Relaxed structures: Fm-3m Ni(100) on Fd-3m LaRh2(100)

5 cells of Ni(100) on 1 of LaRh2(100), with [031] along [011]; the film is strained by −1.7% and −1.7% in the plane and +1.8% along its normal. The learned potential PET-MAD placed the film on the substrate, for up to three pairs of terminations. DFT then relaxed up to 6 Å on each side of the interface, with the rest of the substrate held and the rest of the film rigid, and the same atoms of each slab alone.

The interface (La7Ni35Rh14), relaxed in r2SCAN+rVV10:
56
Lattice="5.3938 0 0 0 5.3938 0 0 0 38.4" pbc="T T F"
La 5.388 2.683 6.843
Rh 2.696 1.275 7.72
Rh 2.699 4.1 7.711
La 5.389 5.382 8.71
Rh 1.351 2.692 9.528
Rh 4.042 2.69 9.53
La 2.695 5.392 10.56
Rh 0.001 1.346 11.458
Rh 0.001 4.036 11.463
La 2.697 2.697 12.427
Rh 1.348 0 13.38
Rh 4.045 0 13.38
La 5.393 2.699 14.371
Rh 2.678 1.334 15.291
Rh 2.713 4.062 15.291
La 5.391 0.006 16.252
Rh 1.38 2.747 17.169
Rh 4.003 2.651 17.171
La 2.692 0.007 18.463
Rh 0.176 1.406 19.016
Rh 5.202 4.01 19
Ni 4.228 2.181 20.918
Ni 1.094 3.213 20.923
Ni 5.354 0 21.023
Ni 2.094 1.069 21.022
Ni 3.225 4.323 21.027
Ni 3.735 0.559 22.716
Ni 0.486 1.63 22.73
Ni 2.658 2.695 22.723
Ni 4.829 3.763 22.73
Ni 1.58 4.835 22.717
Ni 2.113 1.078 24.482
Ni 4.275 2.154 24.498
Ni 1.038 3.238 24.497
Ni 3.2 4.315 24.482
Ni 5.354 5.393 24.486
Ni 3.735 0.539 26.255
Ni 0.499 1.617 26.255
Ni 2.657 2.696 26.255
Ni 4.814 3.775 26.255
Ni 1.578 4.854 26.255
Ni 2.117 1.078 28.021
Ni 4.275 2.157 28.021
Ni 1.038 3.236 28.021
Ni 3.196 4.314 28.021
Ni 5.354 5.393 28.021
Ni 3.735 0.539 29.788
Ni 0.499 1.617 29.788
Ni 2.657 2.696 29.788
Ni 4.814 3.775 29.788
Ni 1.578 4.854 29.788
Ni 2.117 1.078 31.554
Ni 4.275 2.157 31.554
Ni 1.038 3.236 31.554
Ni 3.196 4.314 31.554
Ni 5.354 5.393 31.554

The strained slab of Fm-3m Ni(100) alone (Ni35), relaxed in r2SCAN+rVV10:
35
Lattice="5.3938 0 0 0 5.3938 0 0 0 24" pbc="T T F"
Ni 2.115 1.077 6.742
Ni 4.272 2.156 6.742
Ni 1.036 3.235 6.742
Ni 3.193 4.314 6.742
Ni 5.351 5.393 6.742
Ni 3.733 0.538 8.453
Ni 0.496 1.617 8.453
Ni 2.654 2.696 8.453
Ni 4.811 3.774 8.453
Ni 1.575 4.853 8.453
Ni 2.115 1.077 10.232
Ni 4.272 2.156 10.232
Ni 1.036 3.235 10.232
Ni 3.193 4.314 10.232
Ni 5.351 5.393 10.232
Ni 3.733 0.538 12
Ni 0.496 1.617 12
Ni 2.654 2.696 12
Ni 4.811 3.774 12
Ni 1.575 4.853 12
Ni 2.115 1.077 13.766
Ni 4.272 2.156 13.766
Ni 1.036 3.235 13.766
Ni 3.193 4.314 13.766
Ni 5.351 5.393 13.766
Ni 3.733 0.538 15.532
Ni 0.496 1.617 15.532
Ni 2.654 2.696 15.532
Ni 4.811 3.774 15.532
Ni 1.575 4.853 15.532
Ni 2.115 1.077 17.299
Ni 4.272 2.156 17.299
Ni 1.036 3.235 17.299
Ni 3.193 4.314 17.299
Ni 5.351 5.393 17.299

The interface (La7Ni35Rh14), relaxed in r2SCAN+rVV10:
56
Lattice="5.3938 0 0 0 5.3938 0 0 0 38.4" pbc="T T F"
Rh 2.698 1.316 7.125
Rh 2.697 4.061 7.12
La 5.386 0.004 7.503
Rh 1.292 2.694 8.829
Rh 4.101 2.695 8.832
La 2.692 5.391 9.718
Rh 5.391 1.316 10.699
Rh 0 4.071 10.702
La 2.695 2.696 11.623
Rh 1.348 0 12.635
Rh 4.045 0 12.635
La 0 2.697 13.588
Rh 2.717 1.348 14.53
Rh 2.699 4.064 14.54
La 0.027 0.021 15.458
Rh 1.322 2.681 16.4
Rh 4.084 2.729 16.404
La 2.734 0.055 17.333
Rh 0.021 4.163 18.361
Rh 5.333 1.42 18.546
La 2.648 2.771 18.834
Ni 1.378 0.791 20.65
Ni 4.615 5.149 20.564
Ni 0.286 2.992 20.656
Ni 3.614 1.838 20.844
Ni 2.469 4.146 20.849
Ni 3.028 0.302 22.511
Ni 5.219 1.362 22.478
Ni 1.931 2.44 22.452
Ni 4.119 3.547 22.481
Ni 0.827 4.606 22.466
Ni 1.409 0.833 24.241
Ni 3.57 1.916 24.233
Ni 0.333 2.992 24.235
Ni 2.484 4.066 24.227
Ni 4.647 5.151 24.246
Ni 3.028 0.295 26.002
Ni 5.186 1.374 26.002
Ni 1.95 2.453 26.002
Ni 4.107 3.531 26.002
Ni 0.871 4.61 26.002
Ni 1.41 0.834 27.768
Ni 3.568 1.913 27.768
Ni 0.332 2.992 27.768
Ni 2.489 4.071 27.768
Ni 4.647 5.149 27.768
Ni 3.028 0.295 29.534
Ni 5.186 1.374 29.534
Ni 1.95 2.453 29.534
Ni 4.107 3.531 29.534
Ni 0.871 4.61 29.534
Ni 1.41 0.834 31.3
Ni 3.568 1.913 31.3
Ni 0.332 2.992 31.3
Ni 2.489 4.071 31.3
Ni 4.647 5.149 31.3

The interface (La7Ni35Rh14), relaxed in r2SCAN+rVV10:
56
Lattice="5.3938 0 0 0 5.3938 0 0 0 38.4" pbc="T T F"
Rh 2.76 0.984 6.645
La 5.363 0.094 6.936
Rh 1.351 2.643 8.176
Rh 4.039 2.663 8.197
La 2.682 5.227 9.072
Rh 5.39 1.339 10.002
Rh 0.004 4.075 9.986
La 2.693 2.604 10.974
Rh 1.348 0 11.941
Rh 4.045 0 11.941
La 0 2.697 12.894
Rh 2.697 1.348 13.848
Rh 2.697 4.045 13.848
La 0.037 0 14.79
Rh 4.037 2.697 15.744
Rh 1.378 2.698 15.767
La 2.782 0.011 16.712
Rh 0.052 1.37 17.576
Rh 0.055 4.034 17.577
La 2.853 2.713 18.859
Rh 1.119 0.017 19.405
Ni 4.875 0.603 21.14
Ni 0.566 3.765 21.141
Ni 2.785 4.886 21.144
Ni 1.676 1.656 21.219
Ni 3.826 2.735 21.309
Ni 1.12 0.019 22.914
Ni 3.285 1.094 22.936
Ni 0.065 2.183 22.941
Ni 2.191 3.289 22.926
Ni 4.372 4.368 22.933
Ni 4.904 0.57 24.697
Ni 1.667 1.65 24.694
Ni 3.823 2.734 24.685
Ni 0.591 3.808 24.7
Ni 2.743 4.892 24.698
Ni 1.127 0.034 26.461
Ni 3.284 1.112 26.461
Ni 0.048 2.191 26.461
Ni 2.206 3.27 26.461
Ni 4.363 4.349 26.461
Ni 4.903 0.573 28.227
Ni 1.666 1.652 28.227
Ni 3.824 2.73 28.227
Ni 0.588 3.809 28.227
Ni 2.745 4.888 28.227
Ni 1.127 0.034 29.993
Ni 3.284 1.112 29.993
Ni 0.048 2.191 29.993
Ni 2.206 3.27 29.993
Ni 4.363 4.349 29.993
Ni 4.903 0.573 31.759
Ni 1.666 1.652 31.759
Ni 3.824 2.73 31.759
Ni 0.588 3.809 31.759
Ni 2.745 4.888 31.759
